Relaxed surfaces of CuGePS (R3m)

Miller indices refer to the conventional cell with roughly a = 3.8 Å, c = 18.6 Å. A slab's termination, or an adsorbate's site, needn't be the most stable one. Unless it was free, the lattice is the bulk crystal's, which may come from another functional.

A (0001) slab (3 Cu, 3 Ge, 3 P and 3 S atoms), relaxed in r2SCAN with the first 4 atoms held:
12
Lattice="3.7472 0 0 -1.8736 3.2452 0 0 0 30.3836" pbc="T T F"
Cu 0 2.163 13.224
S 0 0 13.958
Ge 0 0 16.168
P 1.874 1.082 17.159
Cu 0 0 7.625
S 1.874 1.082 7.759
Ge 1.874 1.082 10.043
P 0 2.163 11.011
Cu 1.874 1.082 19.399
S 0 2.163 20.093
Ge 0 2.163 22.339
P 0 0 23.325

A (01-12) slab (5 Cu, 5 Ge, 5 P and 5 S atoms), relaxed in r2SCAN with the first 4 atoms held:
20
Lattice="3.7472 0 0 0 6.5234 0 0 0 27.1632" pbc="T T F"
P 1.874 1.189 13.234
S 0 4.334 13.193
Ge 0 6.418 13.926
Cu 1.874 3.283 13.97
S 0 0.051 7.077
P 1.874 3.363 7.056
Ge 0 2.176 7.776
Cu 1.874 5.522 7.8
S 1.874 5.407 10.111
P 0 2.262 10.177
Ge 1.874 1.005 10.861
Cu 0 4.395 10.92
S 1.874 3.242 16.24
P 0 0.096 16.273
Ge 1.874 5.348 17.008
Cu 0 2.218 17.089
P 1.874 5.528 19.307
S 0 2.357 19.367
Cu 1.874 1.206 19.512
Ge 0 4.471 20.422

A (01-18) slab (7 Cu, 7 Ge, 7 P and 7 S atoms), relaxed in r2SCAN with the first 16 atoms held:
28
Lattice="3.7472 0 0 0 10.619 0 0 0 27.4064" pbc="T T F"
Ge 1.874 2.62 10.751
S 0 9.314 10.831
P 0 4.077 10.933
Cu 1.874 8.007 10.86
Ge 0 10.595 12.632
Cu 0 5.363 12.741
S 1.874 6.67 12.712
P 1.874 1.432 12.813
Ge 1.874 7.95 14.513
Cu 1.874 2.718 14.622
S 0 4.025 14.593
P 0 9.407 14.694
Ge 0 5.306 16.394
Cu 0 0.074 16.502
S 1.874 1.38 16.474
P 1.874 6.762 16.575
S 0 4.176 7.067
Cu 1.874 3.161 7.542
S 1.874 1.361 8.834
Ge 0 5.464 8.932
P 1.874 6.833 8.935
Cu 0 0.345 9.394
Cu 1.874 8.417 18
Ge 1.874 2.724 18.275
P 0 4.175 18.445
S 0 9.473 18.469
Ge 0 0.215 20.331
P 1.874 1.669 20.357
